Relaxed structures from a DFT study of an ordered monolayer of the sulfonic acid C6H6O3S (R-SO3H → RSO3* + ½ H2, R = phenyl) on bare Cu(111)

They can include metastable forms, forms that only their symmetry keeps from distorting, and reference structures, such as a clean host or a free molecule. Many lattices were held, and may come from another functional. Learned potentials proposed many of the starting structures, and made any amorphous part.

A slab (12 C, 28 Cu, 10 H, 6 O and 2 S atoms), relaxed in rev-vdW-DF2 with the first 14 atoms held:
58
Lattice="-6.2938 6.5407 0 -3.7763 -2.1802 0 0 0 30" pbc="T T F"
Cu -3.776 -0.727 1
Cu -1.259 -0.727 1
Cu -5.035 1.453 1
Cu -2.518 1.453 1
Cu -8.811 3.634 1
Cu -6.294 3.634 1
Cu -3.776 3.634 1
Cu -2.518 -1.453 3.055
Cu -6.294 0.727 3.055
Cu -3.776 0.727 3.055
Cu -1.259 0.727 3.055
Cu -7.553 2.907 3.055
Cu -5.035 2.907 3.055
Cu -6.294 5.087 3.055
Cu -0.009 0.009 5.136
Cu -5.027 4.339 5.136
Cu -7.537 4.362 5.122
Cu -5.039 -0.005 5.184
Cu -2.521 -0.001 5.172
Cu -6.292 2.167 5.172
Cu -3.775 2.169 5.184
Cu -8.798 3.63 7.122
Cu -3.781 -0.768 7.242
Cu -3.805 3.634 7.241
Cu -6.295 3.656 7.201
Cu -7.525 5.785 7.2
Cu -5.028 1.429 7.251
Cu -2.526 1.455 7.253
O -2.508 1.323 9.341
O -5.136 1.512 9.335
O -6.317 3.67 9.277
O -7.523 5.762 9.273
O -3.648 -0.837 9.359
O -3.799 3.784 9.36
S -2.441 -0.092 9.742
S -6.326 2.276 9.742
C -2.375 -0.108 11.504
C -6.301 2.335 11.505
H -6.556 6.091 11.547
H -5.537 4.335 11.556
H -4.482 0.297 11.687
H -3.23 2.488 11.678
C -1.161 -0.317 12.148
C -3.546 0.137 12.224
C -6.673 1.195 12.219
C -5.871 3.487 12.153
C -1.125 -0.304 13.543
C -5.837 3.504 13.548
C -3.494 0.145 13.615
C -6.634 1.228 13.61
H -5.458 4.382 14.067
H -6.467 6.121 14.058
H -4.409 0.318 14.181
H -3.164 2.527 14.173
C -2.287 -0.086 14.277
C -6.226 2.384 14.277
H -2.251 -0.074 15.371
H -6.193 2.404 15.371

A slab (12 C, 28 Cu, 10 H, 6 O and 2 S atoms), relaxed in rev-vdW-DF2 with the first 14 atoms held:
58
Lattice="-6.2938 6.5407 0 -3.7763 -2.1802 0 0 0 30" pbc="T T F"
Cu -3.776 -0.727 1
Cu -1.259 -0.727 1
Cu -5.035 1.453 1
Cu -2.518 1.453 1
Cu -8.811 3.634 1
Cu -6.294 3.634 1
Cu -3.776 3.634 1
Cu -2.518 -1.453 3.055
Cu -6.294 0.727 3.055
Cu -3.776 0.727 3.055
Cu -1.259 0.727 3.055
Cu -7.553 2.907 3.055
Cu -5.035 2.907 3.055
Cu -6.294 5.087 3.055
Cu -3.784 2.181 5.144
Cu -5.029 4.359 5.145
Cu -5.023 0.001 5.16
Cu -2.523 -0.02 5.158
Cu -0.005 0.002 5.17
Cu -6.288 2.169 5.17
Cu -7.548 4.361 5.155
Cu -1.291 -0.73 7.235
Cu -2.521 1.443 7.154
Cu -8.801 3.612 7.174
Cu -6.298 3.629 7.211
Cu -3.769 3.618 7.212
Cu -3.796 -0.7 7.288
Cu -5.037 1.43 7.264
O -3.744 3.513 9.207
O -8.823 3.647 9.169
O -4.902 1.409 9.325
O -7.495 5.834 9.302
O -3.786 -0.796 9.469
S -6.242 6.477 9.739
S -4.825 2.774 9.9
O -6.1 3.466 9.954
H -2.199 2.257 10.986
H -7.786 3.624 11.357
C -6.108 6.242 11.481
C -4.25 2.62 11.569
H -1.917 0.031 11.813
C -2.902 2.362 11.818
C -8.638 3.758 12.029
C -0.947 -0.15 12.276
H -6.186 3.047 12.375
C -5.151 2.82 12.612
C -2.47 2.319 13.143
H -5.187 -0.001 13.351
C -8.534 3.637 13.413
C -0.818 -0.256 13.661
C -4.712 2.734 13.931
H -7.572 3.399 13.866
C -3.369 2.482 14.199
C -5.871 6.006 14.231
H -1.702 -0.139 14.291
H -5.421 2.881 14.75
H -3.01 2.441 15.232
H -5.774 5.916 15.317

A slab (12 C, 28 Cu, 10 H, 6 O and 2 S atoms), relaxed in rev-vdW-DF2 with the first 14 atoms held:
58
Lattice="5.035 4.3604 0 -6.2938 2.1802 0 0 0 30" pbc="T T F"
Cu -2.518 1.453 1
Cu 0 1.453 1
Cu -3.776 3.634 1
Cu -1.259 3.634 1
Cu 1.259 3.634 1
Cu 3.776 3.634 1
Cu 0 5.814 1
Cu -1.259 0.727 3.055
Cu -5.035 2.907 3.055
Cu -2.518 2.907 3.055
Cu 0 2.907 3.055
Cu 2.517 2.907 3.055
Cu -1.259 5.087 3.055
Cu 1.259 5.087 3.055
Cu 1.267 2.162 5.132
Cu -2.508 4.323 5.146
Cu 2.517 4.351 5.132
Cu -1.24 6.525 5.139
Cu -3.779 2.151 5.177
Cu -1.267 2.169 5.171
Cu -0.014 4.338 5.179
Cu 3.78 3.608 7.147
Cu -2.5 1.381 7.249
Cu 0.014 1.435 7.163
Cu -3.753 3.635 7.195
Cu 1.284 3.613 7.196
Cu -1.257 3.626 7.321
Cu -0.025 5.766 7.268
O -0.028 1.491 9.112
O -3.67 3.535 9.195
O -2.605 1.314 9.343
O -1.173 3.613 9.447
O 0.018 5.859 9.37
S -3.752 2.162 9.738
S -0.111 2.717 9.941
O 1.165 3.396 10.104
H 4.58 4.367 10.906
H 2.567 2.343 11.37
C -0.537 2.072 11.542
C -3.73 2.371 11.499
C -0.556 0.69 11.753
H 1.38 4.613 11.861
C -3.764 3.661 12.036
C 1.295 5.601 12.316
H -0.713 4.04 12.401
C -0.691 2.968 12.599
C 4.362 4.578 13.06
H -1.925 5.682 13.242
C -3.89 3.806 13.418
C -3.86 1.408 13.694
H 2.338 2.629 13.847
C -0.808 2.48 13.899
C -0.781 1.104 14.13
C -3.956 2.686 14.244
H 1.159 4.887 14.343
H -0.933 3.178 14.731
H -0.86 0.721 15.152
H -4.07 2.809 15.325

A slab (12 C, 32 Cu, 10 H, 6 O and 2 S atoms), relaxed in rev-vdW-DF2 with the first 16 atoms held:
62
Lattice="0 8.7209 0 -5.035 0 0 0 0 30" pbc="T T F"
Cu -2.518 1.453 1
Cu 0 1.453 1
Cu -3.776 3.634 1
Cu -1.259 3.634 1
Cu -2.518 5.814 1
Cu 0 5.814 1
Cu -3.776 7.994 1
Cu -1.259 7.994 1
Cu -3.776 0.727 3.055
Cu -1.259 0.727 3.055
Cu -2.518 2.907 3.055
Cu 0 2.907 3.055
Cu -3.776 5.087 3.055
Cu -1.259 5.087 3.055
Cu -2.518 7.267 3.055
Cu 0 7.267 3.055
Cu -3.767 2.153 5.14
Cu -0.012 4.336 5.146
Cu -2.515 4.354 5.146
Cu -1.25 6.513 5.143
Cu -5.033 8.712 5.146
Cu -2.53 8.695 5.148
Cu -1.261 2.162 5.161
Cu -3.778 6.522 5.165
Cu -2.486 1.396 7.223
Cu -5.027 1.467 7.21
Cu -3.777 3.606 7.153
Cu -1.303 3.595 7.228
Cu -5.006 5.758 7.224
Cu -2.51 5.828 7.222
Cu -3.818 7.956 7.233
Cu -1.259 7.966 7.158
O -2.38 0.935 9.349
O -4.679 1.815 9.295
O -4.895 5.301 9.334
O -2.161 6.167 9.321
O -1.765 3.738 9.365
O -4.285 8.105 9.366
S -3.788 0.724 9.756
S -1.259 5.072 9.76
C -3.814 0.781 11.523
C -1.26 5.115 11.527
H -0.461 2.13 11.577
H -4.625 6.482 11.599
H -2.931 3.75 11.676
H -2.134 8.147 11.692
C -2.871 0.028 12.231
C -4.77 1.567 12.169
C -2.215 4.37 12.223
C -0.327 5.922 12.182
C -2.887 0.078 13.624
C -4.771 1.606 13.566
C -2.228 4.435 13.617
C -0.355 5.978 13.577
H -0.478 2.219 14.082
H -4.66 6.599 14.102
H -2.971 3.857 14.172
H -2.149 8.222 14.188
C -3.831 0.867 14.29
C -1.301 5.236 14.292
H -3.832 0.91 15.382
H -1.312 5.276 15.384

A slab (12 C, 32 Cu, 10 H, 6 O and 2 S atoms), relaxed in rev-vdW-DF2 with the first 16 atoms held:
62
Lattice="8.8112 2.1802 0 -2.5175 4.3604 0 0 0 30" pbc="T T F"
Cu 0 1.453 1
Cu 2.518 1.453 1
Cu 5.035 1.453 1
Cu -1.259 3.634 1
Cu 1.259 3.634 1
Cu 3.776 3.634 1
Cu 6.294 3.634 1
Cu 5.035 5.814 1
Cu 1.259 0.727 3.055
Cu 0 2.907 3.055
Cu 2.518 2.907 3.055
Cu 5.035 2.907 3.055
Cu 7.553 2.907 3.055
Cu 1.259 5.087 3.055
Cu 3.776 5.087 3.055
Cu 6.294 5.087 3.055
Cu 1.249 2.179 5.12
Cu 3.793 2.179 5.112
Cu -0.014 4.373 5.141
Cu 2.529 4.367 5.098
Cu 5.065 4.377 5.14
Cu 0.008 0.016 5.185
Cu -1.262 2.196 5.209
Cu 6.311 2.192 5.169
Cu 1.262 3.645 7.118
Cu 3.793 3.637 7.113
Cu 5.019 1.409 7.181
Cu -0.019 1.485 7.248
Cu 2.544 1.502 7.161
Cu 5.081 5.797 7.223
Cu 6.277 3.619 7.3
Cu -1.221 3.665 7.309
O 2.485 2.051 9.208
O 0.08 1.6 9.336
O 2.574 5.275 9.292
O 4.994 5.697 9.298
O 5.932 3.22 9.44
O -0.84 4.099 9.521
S 1.426 1.167 9.771
S 6.189 1.8 9.761
H 1.64 3.585 11.26
C 1.495 1.439 11.516
C 6.213 1.669 11.523
H 5.608 5.048 11.539
H 4.27 2.601 11.728
C 1.592 2.758 11.976
H -1.103 3.704 11.991
C 5.123 2.16 12.249
C 4.794 5.445 12.15
C -1.065 4.718 12.392
C 1.633 2.983 13.35
C 4.813 5.379 13.545
C 5.158 2.086 13.64
H 1.715 4.005 13.721
C 1.486 0.601 13.767
H 5.666 4.92 14.049
C 1.569 1.908 14.245
H 4.316 2.473 14.216
C 3.746 5.884 14.289
H -1.056 4.121 14.465
H 1.598 2.095 15.322
H 3.769 5.832 15.38

A slab (12 C, 32 Cu, 10 H, 6 O and 2 S atoms), relaxed in rev-vdW-DF2 with the first 16 atoms held:
62
Lattice="-5.035 8.7209 0 -3.7763 -2.1802 0 0 0 30" pbc="T T F"
Cu -3.776 -0.727 1
Cu -1.259 -0.727 1
Cu -5.035 1.453 1
Cu -2.518 1.453 1
Cu -6.294 3.634 1
Cu -3.776 3.634 1
Cu -7.552 5.814 1
Cu -5.035 5.814 1
Cu -2.518 -1.454 3.055
Cu -3.776 0.727 3.055
Cu -1.259 0.727 3.055
Cu -5.035 2.907 3.055
Cu -2.517 2.907 3.055
Cu -6.294 5.087 3.055
Cu -3.776 5.087 3.055
Cu -5.035 7.267 3.055
Cu -3.794 2.184 5.149
Cu -5.041 4.343 5.15
Cu -2.542 -0.024 5.154
Cu -0.026 -0.014 5.186
Cu -1.262 2.184 5.158
Cu -2.519 4.36 5.177
Cu -6.327 6.531 5.154
Cu -3.775 6.537 5.158
Cu -2.528 1.445 7.146
Cu -5.048 5.807 7.146
Cu -1.329 -0.768 7.214
Cu -3.74 3.654 7.207
Cu -3.821 -0.724 7.261
Cu -5.014 1.437 7.258
Cu -6.299 3.66 7.258
Cu -7.575 5.774 7.263
O -3.661 3.698 9.286
O -6.438 7.908 9.304
O -4.001 -0.867 9.385
O -4.839 1.582 9.369
O -6.09 3.741 9.39
O -7.792 5.692 9.368
S -0.195 -0.109 9.77
S -4.871 3.006 9.765
H -2.779 2.192 11.519
C -4.78 3.023 11.53
C -5.27 8.557 11.535
H -5.552 6.409 11.551
H -3.763 -0.214 11.743
H -6.744 3.878 11.763
C -3.617 2.534 12.136
C -5.419 7.311 12.156
C -3.875 -1.166 12.269
C -5.856 3.502 12.277
C -3.545 2.518 13.528
C -5.415 7.255 13.549
C -3.878 -1.239 13.664
C -5.767 3.482 13.671
H -2.638 2.148 14.014
H -5.539 6.29 14.047
H -3.76 -0.323 14.249
C -4.618 2.988 14.294
H -6.608 3.844 14.267
C -5.272 8.427 14.301
H -4.554 2.972 15.385
H -5.269 8.374 15.393

A slab (6 C, 20 Cu, 5 H, 3 O and 1 S atoms), relaxed in rev-vdW-DF2 with the first 10 atoms held:
35
Lattice="-5.035 4.3604 0 -3.7763 -2.1802 0 0 0 30" pbc="T T F"
Cu -3.776 -0.727 1
Cu -1.259 -0.727 1
Cu -7.552 1.453 1
Cu -5.035 1.453 1
Cu -2.518 1.453 1
Cu -2.518 -1.453 3.055
Cu -6.294 0.727 3.055
Cu -3.776 0.727 3.055
Cu -1.259 0.727 3.055
Cu -5.035 2.907 3.055
Cu -5.019 -0.031 5.122
Cu -3.775 2.174 5.123
Cu -2.519 -0.041 5.153
Cu -6.31 2.163 5.155
Cu -5.041 4.333 5.198
Cu -5.024 1.42 7.148
Cu -2.511 1.429 7.149
Cu -3.797 -0.712 7.266
Cu -7.524 1.377 7.267
Cu -6.318 3.587 7.25
O -3.828 -0.775 9.406
O -7.61 1.408 9.379
O -6.258 3.634 9.354
S -5.044 4.34 9.799
H -5.277 2.143 11.584
C -5.043 4.294 11.565
H -3.555 -0.113 11.77
C -5.157 3.047 12.188
C -3.655 -1.065 12.296
C -5.139 2.991 13.58
C -3.642 -1.139 13.691
H -5.245 2.026 14.082
H -3.527 -0.224 14.278
C -5.012 4.165 14.33
H -5 4.114 15.421

A slab (6 C, 20 Cu, 5 H, 3 O and 1 S atoms), relaxed in rev-vdW-DF2 with the first 10 atoms held:
35
Lattice="-5.035 4.3604 0 -3.7763 -2.1802 0 0 0 30" pbc="T T F"
Cu -3.776 -0.727 1
Cu -1.259 -0.727 1
Cu -7.552 1.453 1
Cu -5.035 1.453 1
Cu -2.518 1.453 1
Cu -2.518 -1.453 3.055
Cu -6.294 0.727 3.055
Cu -3.776 0.727 3.055
Cu -1.259 0.727 3.055
Cu -5.035 2.907 3.055
Cu -5.027 -0.033 5.133
Cu -6.295 2.168 5.146
Cu -3.776 2.152 5.115
Cu -2.515 -0.047 5.168
Cu -5.056 4.338 5.18
Cu -3.794 -0.761 7.241
Cu -7.541 1.389 7.181
Cu -5.032 1.42 7.19
Cu -2.532 1.44 7.175
Cu -6.285 3.573 7.321
O -3.823 -0.485 9.201
O -6.449 3.431 9.353
S -2.602 -0.362 10.07
O -2.449 0.987 10.569
H -6.579 1.359 10.736
C -2.873 -1.443 11.447
C -7.264 1.683 11.522
H -4.274 -0.056 12.338
C -3.764 -1.016 12.438
C -3.736 3.044 12.626
H -3.237 2.075 12.683
C -4.007 -1.847 13.529
C -4.62 3.456 13.625
H -0.936 0.647 14.302
H -4.819 2.805 14.48

A slab (6 C, 20 Cu, 5 H, 3 O and 1 S atoms), relaxed in rev-vdW-DF2 with the first 10 atoms held:
35
Lattice="-5.035 4.3604 0 -3.7763 -2.1802 0 0 0 30" pbc="T T F"
Cu -3.776 -0.727 1
Cu -1.259 -0.727 1
Cu -7.552 1.453 1
Cu -5.035 1.453 1
Cu -2.518 1.453 1
Cu -2.518 -1.453 3.055
Cu -6.294 0.727 3.055
Cu -3.776 0.727 3.055
Cu -1.259 0.727 3.055
Cu -5.035 2.907 3.055
Cu -3.767 2.149 5.137
Cu -6.294 2.157 5.116
Cu -5.037 4.35 5.137
Cu -5.036 -0.043 5.168
Cu -2.539 -0.016 5.184
Cu -7.546 1.425 7.183
Cu -5.047 1.445 7.177
Cu -6.278 3.576 7.176
Cu -3.764 -0.778 7.297
Cu -2.536 1.428 7.263
O -2.514 1.755 9.228
O -3.934 -1.077 9.292
S -5.057 -0.476 10.094
H -6.253 3.153 10.127
O -4.775 0.8 10.706
C -1.554 -0.842 11.1
C -1.617 0.525 11.372
H -6.949 1.549 11.871
C -6.964 2.616 12.095
C -2.003 1.005 12.626
H -5.786 -0.102 12.818
C -2.333 -1.28 13.348
C -2.356 0.091 13.618
H -7.677 2.367 14.116
H -2.66 0.453 14.603
